Relaxed point defects in LiGeSbO5 (Cc)

Each is one defect in a periodic cell, named by the atoms that it adds and removes. Nearby atoms may have rearranged, and its site needn't be the most stable one. Unless it was free, the lattice is the bulk crystal's, which may come from another functional.

O in place of one Sb atom (Ge10Li10O51Sb9, charge +1), loosely relaxed in r2SCAN+rVV10:
80
Lattice="6.4627 4.2903 -6.4803 7.1259 4.2903 6.6424 10.1915 -4.2903 0.1215" pbc="T T T"
O 6.847 4.348 -5.718
Ge 12.578 1.496 -4.89
O 16.142 0.692 -4.768
Li 9.372 2.634 -4.256
O 4.778 2.482 -4.001
O 13.39 0.254 -3.929
O 11.488 2.49 -3.919
O 9.921 4.614 -3.729
Sb 11.813 4.271 -3.124
Sb 15.124 -0.068 -3.019
O 8.429 1.875 -2.658
O 15.307 1.84 -2.62
O 10.112 -0.149 -2.453
O 13.633 3.978 -2.524
O 6.745 4.101 -2.387
O 12.067 6.123 -2.42
Ge 11.038 -1.428 -1.716
O 10.968 3.4 -1.578
O 14.224 -0.854 -1.509
O 7.573 -0.824 -1.532
Ge 7.484 2.772 -1.47
Ge 14.301 2.767 -1.463
O 17.695 3.529 -1.485
Ge 20.995 2.757 -1.421
Li 11.107 1.466 -1.197
Li 4.273 1.494 -1.149
Li 17.897 1.571 -0.999
O 6.25 1.654 -0.87
O 9.66 5.832 -0.912
Li 14.475 6.446 -0.872
O 13.093 1.641 -0.823
O 16.432 6.002 -0.737
O 21.416 4.006 -0.369
O 4.966 -0.645 -0.283
O 11.66 -0.536 -0.339
O 8.379 3.618 -0.214
O 15.134 3.594 -0.166
Sb 10.28 4.225 0.029
Sb 6.803 0 0.077
Sb 13.528 -0.038 0.132
Sb 16.956 4.291 0.172
O 12.089 4.987 0.329
O 8.575 0.789 0.399
O 15.357 0.568 0.478
O 18.763 4.977 0.515
O 13.832 -1.896 0.8
O 7.388 -1.737 0.908
O 1.634 0.403 0.909
O 17.457 2.495 0.872
O 10.696 2.523 0.952
O 14.302 6.651 1.096
O 6.124 0.794 1.734
Ge 16.255 1.48 1.687
Ge 9.385 1.615 1.721
O 9.738 5.06 1.686
Ge 12.943 5.687 1.698
O 12.806 0.734 1.773
O 16.254 4.998 1.841
Li 20.146 2.722 2.034
Li 9.476 -1.538 2.197
Ge 13.039 -2.447 2.27
Li 13.216 2.517 2.411
O 11.432 -1.752 2.486
Li 6.512 2.612 2.478
O 17.129 0.257 2.594
O 10.004 0.318 2.734
O 15.227 2.41 2.773
O 13.539 4.417 2.782
O 8.494 2.589 2.923
Sb 11.837 -0.004 3.322
Sb 8.772 4.524 3.254
O 13.61 -1.083 3.516
Sb 15.412 4.26 3.464
O 19.212 2.157 3.716
O 12.231 1.812 3.999
O 10.444 4.167 4.285
O 7.792 4.446 5.013
Ge 11.219 2.792 5.093
O 17.176 1.372 5.335
Li 15.194 1.516 5.76

O in place of one Sb atom (Ge10Li10O51Sb9, charge -1), loosely relaxed in r2SCAN+rVV10:
80
Lattice="6.4627 4.2903 -6.4803 7.1259 4.2903 6.6424 10.1915 -4.2903 0.1215" pbc="T T T"
O 15.916 1.01 -4.834
Ge 12.45 1.436 -4.819
Li 9.055 2.536 -4.442
O 11.291 2.446 -3.962
O 4.693 2.48 -4.025
O 9.766 4.572 -4.019
O 13.289 0.269 -3.787
Sb 11.646 4.257 -3.235
Sb 15.107 -0.077 -3.061
O 13.51 3.795 -2.765
O 6.78 3.957 -2.651
O 15.389 1.812 -2.563
O 8.677 1.758 -2.519
O 12.014 6.073 -2.51
O 10.117 -0.675 -2.293
Ge 7.586 2.793 -1.585
O 10.904 3.521 -1.599
O 7.467 -0.855 -1.547
O 14.283 -0.804 -1.479
Ge 14.297 2.821 -1.546
O 17.716 3.477 -1.504
Ge 21.143 2.805 -1.396
Ge 11.132 -1.798 -1.219
Li 11.138 1.523 -1.112
Li 18.025 1.567 -0.913
Li 4.469 1.675 -0.917
O 6.414 1.745 -0.784
O 13.118 1.737 -0.81
O 9.766 5.98 -0.812
O 16.594 6.043 -0.553
O 4.886 -0.363 -0.49
Li 14.728 6.562 -0.509
O 9.571 -2.49 -0.421
O 8.371 3.836 -0.414
O 11.74 -0.4 -0.3
O 15.13 3.768 -0.321
O 1.916 1.197 -0.154
O 21.608 3.96 -0.168
Sb 6.79 -0.016 0.062
Sb 10.276 4.301 0.091
Sb 13.592 0.08 0.159
Sb 16.998 4.23 0.166
O 9.82 -3.65 0.4
O 15.419 0.704 0.387
O 8.655 0.428 0.509
O 18.844 4.787 0.539
O 12.108 4.933 0.489
O 10.625 2.458 0.734
O 7.128 -1.815 0.808
O 17.453 2.437 0.872
O 14.133 -1.645 0.993
O 14.358 6.784 1.266
Ge 2.633 1.571 1.444
O 5.997 0.761 1.652
Ge 9.466 1.487 1.655
Ge 16.263 1.453 1.736
O 9.503 5.017 1.717
O 12.858 0.85 1.797
Ge 13.06 5.77 1.756
O 16.41 4.844 1.919
Li 9.662 -1.45 2.344
Li 6.337 2.585 2.311
Li 20.001 2.57 2.434
O 11.668 -1.765 2.514
O 8.281 2.474 2.467
Li 13.219 2.615 2.525
O 16.991 0.221 2.726
O 15.16 2.395 2.727
O 10.224 0.407 2.828
O 13.654 4.509 2.879
Sb 8.662 4.227 3.32
Sb 12.087 -0.026 3.388
Sb 15.546 4.153 3.541
O 10.519 3.677 3.748
O 13.906 -0.536 3.809
O 19.134 1.81 4.043
O 12.463 1.739 4.219
O 7.84 3.706 4.94
Ge 11.277 2.774 5.037
Li 14.735 1.528 5.646

O in place of one Ge atom (Ge9Li10O51Sb10, charge +2), loosely relaxed in r2SCAN+rVV10:
80
Lattice="6.4627 4.2903 -6.4803 7.1259 4.2903 6.6424 10.1915 -4.2903 0.1215" pbc="T T T"
O 15.957 0.759 -4.778
Ge 12.463 1.484 -4.817
Li 9.383 2.681 -4.157
Li 16.306 2.558 -4.028
O 11.329 2.494 -3.918
O 13.275 0.35 -3.752
O 9.867 4.678 -3.672
Sb 15.148 -0.035 -3.177
Sb 8.377 0.011 -3.128
Sb 11.741 4.259 -3.111
O 6.787 3.713 -2.874
O 10.238 -0.499 -2.778
O 13.6 3.797 -2.736
O 8.759 1.812 -2.402
O 15.528 1.756 -2.383
O 12.163 6.054 -2.401
Ge 11.002 -1.523 -1.57
Ge 7.552 2.812 -1.583
O 17.578 3.637 -1.573
O 14.362 -0.778 -1.55
Ge 14.358 2.783 -1.525
O 10.944 3.507 -1.467
O 7.738 -0.67 -1.411
Ge 21.235 2.804 -1.408
Li 4.451 1.662 -1.128
Li 11.135 1.565 -1.048
Li 14.591 5.882 -0.998
Li 17.915 1.587 -0.939
O 9.856 -2.574 -0.756
O 13.159 1.746 -0.762
O 6.38 1.836 -0.692
O 9.801 6.131 -0.732
O 4.903 -0.323 -0.642
O 16.564 6.11 -0.581
O 8.278 4.029 -0.538
O 11.729 -0.421 -0.407
O 15.079 3.907 -0.361
O 21.929 3.941 -0.276
Sb 13.602 0.011 0.06
Sb 6.709 0.057 0.077
Sb 10.122 4.36 0.09
Sb 16.9 4.375 0.267
O 1.894 0.424 0.424
O 8.696 0.773 0.513
O 15.42 0.508 0.58
O 18.781 4.814 0.579
O 13.875 6.667 0.722
O 14.002 -1.782 0.847
O 7.125 -1.745 0.781
O 17.316 2.519 0.803
O 11.971 4.522 0.753
O 10.295 2.389 0.885
Ge 2.684 1.454 1.604
O 9.204 1.683 1.555
O 5.938 0.761 1.689
O 12.819 0.878 1.669
O 9.374 5.129 1.696
Ge 16.221 1.504 1.781
Ge 12.814 5.703 1.768
Li 6.008 2.713 1.928
O 16.17 5.122 1.87
O 8.159 2.632 2.013
Li 13.139 2.765 2.297
Li 19.934 2.655 2.449
O 11.78 -1.711 2.566
O 11.669 6.781 2.551
O 15.108 2.528 2.696
O 16.988 0.299 2.834
O 13.618 4.679 2.971
Sb 12.31 0.042 3.301
Sb 8.669 4.274 3.303
O 10.456 3.593 3.641
O 14.068 -0.483 3.798
O 10.339 0.017 3.755
O 12.511 1.801 4.133
O 19.28 1.756 4.187
O 7.909 3.469 4.902
Ge 11.257 2.763 4.965
Li 15.061 1.71 5.767
Sb 7.175 4.25 6.59

O in place of one Ge atom (Ge9Li10O51Sb10, charge +1, atomic moments summing to 0.9 μB), loosely relaxed in r2SCAN+rVV10:
80
Lattice="6.4627 4.2903 -6.4803 7.1259 4.2903 6.6424 10.1915 -4.2903 0.1215" pbc="T T T"
Sb 6.504 4.258 -6.448
O 8.294 4.397 -5.624
O 15.836 0.781 -4.772
Ge 12.432 1.523 -4.824
Li 9.279 2.777 -4.32
Li 16.234 2.577 -4.053
O 11.272 2.596 -4.03
O 13.202 0.418 -3.686
O 9.937 4.86 -3.536
Sb 8.308 0.018 -3.174
Sb 15.087 -0.038 -3.177
Sb 11.787 4.301 -3.14
O 10.136 -0.605 -2.867
O 6.733 3.654 -2.946
O 13.61 3.694 -2.823
O 8.758 1.812 -2.455
O 15.55 1.729 -2.361
O 12.263 6.055 -2.312
Ge 10.993 -1.488 -1.609
Ge 7.54 2.802 -1.644
O 17.563 3.637 -1.575
O 14.397 -0.798 -1.544
O 7.66 -0.737 -1.495
Ge 14.388 2.79 -1.541
O 11.049 3.526 -1.49
Ge 21.267 2.805 -1.394
Li 14.565 5.979 -1.286
Li 4.444 1.597 -1.158
Li 11.245 1.595 -1.074
Li 17.99 1.61 -0.821
O 6.406 1.819 -0.721
O 13.242 1.784 -0.678
O 11.75 -0.281 -0.582
O 8.3 4.011 -0.603
O 9.912 6.111 -0.62
O 16.58 6.142 -0.628
O 10 -2.472 -0.541
O 4.96 -0.379 -0.52
O 15.06 3.993 -0.444
O 21.951 4.069 -0.394
Sb 13.602 -0.015 0.051
Sb 6.79 0.062 0.077
Sb 10.151 4.258 0.083
Sb 16.86 4.409 0.244
O 8.804 0.587 0.324
O 18.752 4.789 0.615
O 13.687 6.61 0.602
O 13.803 -1.902 0.654
O 15.409 0.381 0.688
O 10.347 2.251 0.658
O 7.152 -1.753 0.796
O 17.231 2.527 0.766
O 11.944 4.363 0.91
O 9.413 1.42 1.326
O 6.034 0.83 1.695
O 12.786 0.826 1.652
Ge 2.646 1.44 1.66
O 9.318 5.021 1.654
Ge 16.169 1.514 1.807
O 16.108 5.161 1.831
Ge 12.732 5.697 1.771
Li 12.99 2.814 2.08
Li 6.421 2.686 2.239
Li 19.833 2.631 2.337
O 11.714 -1.692 2.518
O 14.979 2.609 2.53
O 11.567 6.826 2.46
O 8.243 2.468 2.829
O 16.985 0.475 2.968
O 13.56 4.78 3.03
Sb 12.271 0.039 3.297
Sb 8.705 4.287 3.356
O 13.998 -0.609 3.774
O 10.303 0.008 3.75
O 10.591 3.909 3.807
O 12.48 1.807 4.084
O 19.274 1.83 4.125
Ge 11.303 2.819 4.973
O 8.016 3.641 5.054
Li 15.175 1.75 5.833

Sb in place of one O atom (Ge10Li10O49Sb11, charge +1), loosely relaxed in r2SCAN+rVV10:
80
Lattice="6.4627 4.2903 -6.4803 7.1259 4.2903 6.6424 10.1915 -4.2903 0.1215" pbc="T T T"
Ge 12.394 1.389 -4.866
O 15.99 0.684 -4.79
Li 9.434 2.679 -4.125
O 12.974 0.049 -3.907
O 11.37 2.479 -3.926
O 9.883 4.655 -3.683
Sb 15.608 2.607 -3.349
Sb 14.889 -0.109 -3.089
Sb 8.411 0.055 -3.124
Sb 11.786 4.241 -3.14
O 6.615 3.806 -2.685
O 10.262 -0.203 -2.475
O 13.613 3.68 -2.549
O 8.686 1.88 -2.425
O 12.168 6.054 -2.423
Ge 11.06 -1.504 -1.622
O 10.979 3.515 -1.553
O 7.63 -0.747 -1.517
Ge 7.509 2.866 -1.535
O 17.605 3.478 -1.464
O 14.138 -0.933 -1.41
Ge 21.228 2.783 -1.397
Li 11.044 1.576 -1.285
Ge 14.384 2.723 -1.136
Li 14.523 5.913 -0.956
O 9.84 -2.518 -0.81
Li 4.514 1.636 -0.83
O 13.027 1.645 -0.723
Li 18.186 1.711 -0.668
O 16.475 6.039 -0.693
O 6.487 1.781 -0.579
O 9.906 6.085 -0.607
O 4.915 -0.364 -0.488
O 8.343 4.013 -0.497
O 21.968 3.946 -0.324
O 11.655 -0.642 -0.176
O 14.948 3.959 0.021
Sb 6.807 -0.054 0.094
Sb 10.246 4.253 0.083
Sb 13.523 -0.024 0.212
Sb 16.908 4.342 0.218
O 1.935 0.578 0.362
O 18.731 4.98 0.378
O 15.327 0.785 0.453
Li 9.848 -1.226 0.59
O 10.493 2.382 0.636
O 12.087 4.66 0.615
O 8.687 0.282 0.695
O 7.156 -1.884 0.799
O 13.975 6.733 0.808
O 17.409 2.561 0.98
O 14.062 -1.726 1.091
O 6.084 0.697 1.727
Ge 2.642 1.491 1.692
Ge 9.446 1.501 1.72
O 9.432 4.949 1.687
O 12.844 0.804 1.846
Ge 16.234 1.503 1.793
Ge 12.87 5.735 1.766
O 16.36 5.111 1.919
Li 19.901 2.498 2.218
Li 6.271 2.593 2.2
O 8.223 2.47 2.505
Li 13.231 2.665 2.525
O 11.642 -1.745 2.647
O 11.647 6.712 2.585
O 16.955 0.259 2.798
O 15.217 2.518 2.815
O 13.664 4.67 2.93
O 10.285 0.61 2.985
Sb 8.652 4.218 3.306
Sb 12.115 0.03 3.494
O 10.493 3.719 3.77
O 13.922 -0.521 3.905
O 19.169 1.794 3.987
O 12.497 1.816 4.236
O 7.905 3.518 4.951
Ge 11.246 2.787 5.054
Li 14.952 1.581 5.508
Sb 7.205 4.283 6.595

Sb in place of one Li atom (Ge10Li9O50Sb11, charge +2), loosely relaxed in r2SCAN+rVV10:
80
Lattice="6.4627 4.2903 -6.4803 7.1259 4.2903 6.6424 10.1915 -4.2903 0.1215" pbc="T T T"
O 15.87 0.615 -4.767
Ge 12.463 1.452 -4.807
Li 9.395 2.628 -4.267
O 11.337 2.52 -3.988
O 13.244 0.309 -3.713
O 9.838 4.683 -3.668
Sb 8.365 0.003 -3.19
Sb 11.742 4.286 -3.176
Sb 15.075 -0.126 -3.07
O 6.748 3.839 -2.762
O 13.609 3.8 -2.776
O 10.205 -0.478 -2.716
O 15.407 1.815 -2.582
O 8.714 1.83 -2.507
O 12.143 6.092 -2.47
Ge 7.59 2.839 -1.59
O 10.997 3.538 -1.552
Ge 10.991 -1.471 -1.515
O 7.624 -0.749 -1.533
Ge 14.329 2.816 -1.516
Ge 21.187 2.8 -1.458
O 17.735 3.495 -1.484
O 14.304 -0.798 -1.447
Li 11.243 1.661 -1.016
Li 4.474 1.667 -0.949
Li 14.67 5.885 -0.94
Li 18.125 1.669 -0.781
O 13.193 1.737 -0.737
O 6.443 1.81 -0.731
O 9.863 6.111 -0.666
O 16.602 6.05 -0.629
O 9.875 -2.449 -0.49
O 4.915 -0.34 -0.536
O 8.36 3.964 -0.483
O 15.129 3.888 -0.387
O 21.967 3.996 -0.42
O 11.704 -0.373 -0.34
Sb 6.776 0.032 0.039
Sb 10.239 4.32 0.079
Sb 13.585 0.03 0.189
Sb 17.005 4.29 0.175
O 1.856 0.449 0.455
O 12.087 4.738 0.536
O 8.638 0.447 0.616
O 15.431 0.545 0.563
O 18.859 4.787 0.571
O 10.565 2.482 0.73
O 7.195 -1.813 0.802
O 13.966 6.723 0.835
O 13.957 -1.787 0.893
O 17.385 2.491 0.903
Ge 2.638 1.468 1.645
O 5.993 0.767 1.655
Ge 9.431 1.592 1.717
O 9.443 5.067 1.706
O 12.809 0.814 1.792
Ge 16.226 1.501 1.805
O 16.245 5.041 1.806
Ge 12.837 5.72 1.767
Sb 9.455 -1.59 1.86
Li 6.275 2.654 2.24
Li 19.883 2.628 2.376
Li 13.158 2.656 2.429
O 11.591 -1.736 2.503
O 8.21 2.571 2.477
O 11.659 6.738 2.6
O 15.089 2.515 2.686
O 10.212 0.5 2.886
O 13.604 4.648 2.927
O 16.975 0.41 2.967
Sb 8.674 4.294 3.322
Sb 12.093 0.033 3.438
O 10.498 3.683 3.707
O 13.897 -0.593 3.761
O 12.501 1.803 4.19
O 19.229 1.784 4.231
O 7.948 3.492 4.95
Ge 11.278 2.803 5.006
Li 14.959 1.634 5.547
Sb 7.184 4.204 6.564

Sb in place of one Ge atom (Ge9Li10O50Sb11, charge -1), loosely relaxed in r2SCAN+rVV10:
80
Lattice="6.4627 4.2903 -6.4803 7.1259 4.2903 6.6424 10.1915 -4.2903 0.1215" pbc="T T T"
O 15.831 0.704 -4.763
Ge 12.515 1.568 -4.823
Li 9.245 2.661 -4.432
Li 16.146 2.472 -4.22
O 11.265 2.57 -4.061
O 4.493 2.496 -4.035
O 13.297 0.509 -3.644
O 9.841 4.86 -3.556
Sb 11.708 4.29 -3.191
Sb 15.14 -0.029 -3.084
O 10.192 -0.535 -2.803
O 13.553 3.702 -2.812
O 6.75 3.82 -2.677
O 8.58 1.85 -2.639
O 15.536 1.817 -2.422
O 12.23 6.028 -2.366
O 7.667 -0.715 -1.55
O 10.982 3.509 -1.56
Ge 10.986 -1.455 -1.546
O 14.242 -0.725 -1.521
Li 4.061 1.539 -1.544
Ge 7.478 2.665 -1.475
Ge 14.372 2.812 -1.54
Ge 21.219 2.735 -1.417
O 17.866 3.485 -1.43
O 6.011 1.665 -1.183
Li 18.046 1.563 -0.954
Li 11.357 1.711 -0.936
Li 14.76 5.952 -0.821
O 9.898 -2.481 -0.596
O 13.286 1.816 -0.577
O 9.857 6.063 -0.645
O 4.849 -0.616 -0.473
O 11.691 -0.257 -0.453
O 8.283 3.971 -0.543
O 15.179 3.953 -0.478
O 16.7 6.046 -0.514
O 21.941 3.979 -0.399
Sb 6.581 0.1 -0.091
O 8.101 1.354 0.092
Sb 10.15 4.225 0.081
Sb 13.596 -0.007 0.158
Sb 17.057 4.252 0.191
Sb 13.608 8.559 0.164
O 11.988 4.678 0.586
O 13.762 -1.886 0.692
O 1.798 0.283 0.748
O 15.458 0.308 0.691
O 10.493 2.4 0.723
O 7.172 -1.663 0.758
O 17.332 2.39 0.819
O 18.899 4.614 0.807
O 13.852 6.701 0.81
O 5.953 0.82 1.649
Sb 9.387 1.109 1.701
Ge 2.552 1.541 1.715
O 9.43 5.033 1.725
O 12.875 0.78 1.793
Ge 16.251 1.406 1.814
O 16.211 4.999 1.773
Ge 12.747 5.706 1.776
Li 19.837 2.728 2.216
Li 13.219 2.627 2.282
Li 6.443 2.602 2.372
O 11.579 -1.577 2.523
O 8.356 2.49 2.637
O 15.114 2.478 2.624
O 13.576 4.545 2.808
O 17.051 0.366 2.993
O 10.677 1.284 3.369
Sb 8.761 4.26 3.387
Sb 15.468 4.278 3.422
Sb 12.227 0.068 3.505
O 13.987 -0.742 3.704
O 10.629 3.973 3.951
O 19.273 1.807 4.24
O 12.875 1.714 4.435
Ge 11.343 2.602 4.851
O 8.006 3.543 5.049
Li 14.968 1.726 5.658

Ge in place of one O atom (Ge11Li10O49Sb10, charge -2), loosely relaxed in r2SCAN+rVV10:
80
Lattice="6.4627 4.2903 -6.4803 7.1259 4.2903 6.6424 10.1915 -4.2903 0.1215" pbc="T T T"
Sb 6.692 4.311 -6.348
O 8.423 4.465 -5.482
Ge 12.443 1.509 -4.762
O 15.868 0.79 -4.748
Li 9.292 2.874 -4.482
Li 16.158 2.591 -4.158
O 11.277 2.573 -3.987
O 13.264 0.446 -3.637
O 9.987 4.763 -3.506
Sb 15.149 -0.013 -3.151
Sb 11.834 4.275 -3.11
O 9.912 -0.876 -2.95
O 6.78 3.638 -2.885
O 13.644 3.565 -2.92
O 15.591 1.751 -2.365
O 8.791 1.697 -2.333
O 12.514 5.876 -2.102
Ge 10.935 -1.434 -1.652
O 14.368 -0.798 -1.596
Ge 7.587 2.771 -1.588
O 7.543 -0.824 -1.534
Ge 14.422 2.786 -1.546
O 11.105 3.526 -1.466
Ge 11.257 7.098 -1.52
Li 4.209 1.567 -1.353
O 17.726 3.517 -1.338
Li 11.239 1.733 -1.002
Li 14.601 5.975 -1.044
O 11.66 -0.062 -0.891
Li 8.159 -2.578 -0.663
O 6.388 1.787 -0.72
O 13.217 1.857 -0.687
Li 18.151 1.721 -0.605
O 8.405 3.969 -0.553
O 16.618 6.067 -0.604
O 10.112 -2.419 -0.455
O 15.057 4.036 -0.491
O 10.105 6.118 -0.519
O 4.945 -0.504 -0.36
O 22.158 4.028 -0.301
Sb 13.471 -0.001 -0.034
Sb 6.776 0.024 0.076
Sb 10.285 4.271 0.12
O 13.347 -1.957 0.285
Sb 16.896 4.262 0.265
O 15.318 0.507 0.428
O 8.604 0.509 0.539
O 13.881 6.66 0.713
O 7.142 -1.801 0.805
O 10.523 2.419 0.782
O 18.762 4.656 0.818
O 12.106 4.438 0.899
O 17.087 2.415 0.977
O 12.5 0.671 1.505
O 6.066 0.841 1.733
O 9.487 5.03 1.707
Ge 9.46 1.415 1.762
Ge 2.802 1.651 1.805
O 16.102 5.139 1.824
Ge 12.805 5.777 1.793
Ge 15.884 1.348 1.922
Li 12.757 2.614 1.859
Li 19.852 2.733 2.214
O 14.747 2.706 2.381
O 11.594 6.892 2.41
O 11.538 -1.884 2.629
Li 6.649 2.513 2.557
O 8.52 2.498 2.792
O 10.09 0.203 2.861
O 17.097 0.313 2.865
Ge 14.405 -0.555 3.035
O 13.532 5.009 3.189
Sb 11.991 -0.068 3.403
Sb 15.33 4.279 3.433
Sb 8.76 4.396 3.386
O 12.088 1.951 3.771
O 19.235 1.97 4.032
O 10.579 4.208 4.119
Ge 11.259 2.85 5.023
O 8.093 3.685 5.078

Ge in place of one Li atom (Ge11Li9O50Sb10, charge +1), loosely relaxed in r2SCAN+rVV10:
80
Lattice="6.4627 4.2903 -6.4803 7.1259 4.2903 6.6424 10.1915 -4.2903 0.1215" pbc="T T T"
Ge 12.501 1.46 -4.818
O 15.951 0.663 -4.718
Li 9.431 2.626 -4.246
O 4.616 2.442 -3.988
O 11.392 2.49 -3.92
O 13.276 0.277 -3.76
O 9.854 4.63 -3.76
Sb 8.381 0.02 -3.159
Sb 11.739 4.291 -3.16
Sb 15.097 -0.094 -3.062
O 8.62 1.889 -2.559
O 15.364 1.857 -2.587
O 13.588 3.919 -2.628
O 6.745 3.975 -2.608
O 10.212 -0.256 -2.507
O 12.066 6.12 -2.482
O 7.554 -0.739 -1.557
O 10.933 3.528 -1.564
Ge 10.947 -1.476 -1.483
O 14.286 -0.795 -1.456
Ge 7.545 2.841 -1.533
Ge 14.306 2.82 -1.476
O 17.722 3.494 -1.461
Ge 21.146 2.796 -1.395
Li 11.142 1.595 -1.145
Li 14.651 5.889 -0.96
Li 4.458 1.649 -0.941
Li 18.062 1.634 -0.826
O 13.134 1.706 -0.784
O 6.383 1.769 -0.761
O 9.77 -2.54 -0.688
O 9.786 6.046 -0.722
O 16.579 6.037 -0.622
O 4.92 -0.39 -0.416
O 8.339 3.89 -0.371
O 15.124 3.842 -0.305
O 11.714 -0.481 -0.247
O 21.928 3.881 -0.248
Sb 6.809 0.022 0.074
Sb 10.235 4.295 0.094
Sb 13.575 0.031 0.186
Sb 17.013 4.283 0.192
O 1.844 0.589 0.364
O 8.657 0.571 0.478
O 15.405 0.661 0.495
O 12.078 4.862 0.45
O 18.86 4.819 0.56
O 7.209 -1.803 0.802
O 10.641 2.489 0.774
O 14.013 -1.756 0.939
O 17.429 2.494 0.937
O 14.034 6.774 0.874
Ge 2.646 1.498 1.634
O 6.06 0.769 1.701
Ge 9.478 1.539 1.693
O 9.511 5.051 1.737
Ge 12.878 5.737 1.737
O 12.864 0.811 1.821
Ge 16.256 1.482 1.795
O 16.301 5.026 1.843
Ge 9.532 -1.651 2.027
Li 6.374 2.617 2.326
Li 19.937 2.615 2.407
O 8.312 2.53 2.544
Li 13.23 2.622 2.504
O 11.653 -1.753 2.607
O 15.198 2.482 2.789
O 13.642 4.586 2.821
O 17 0.304 2.862
O 10.246 0.536 2.931
Sb 8.691 4.289 3.34
Sb 12.092 0.04 3.458
O 13.917 -0.443 3.91
O 10.522 3.847 3.87
O 19.131 1.846 4.129
O 12.471 1.833 4.197
O 7.902 3.497 4.951
Ge 11.277 2.816 5.068
Li 14.923 1.627 5.504
Sb 7.166 4.248 6.575
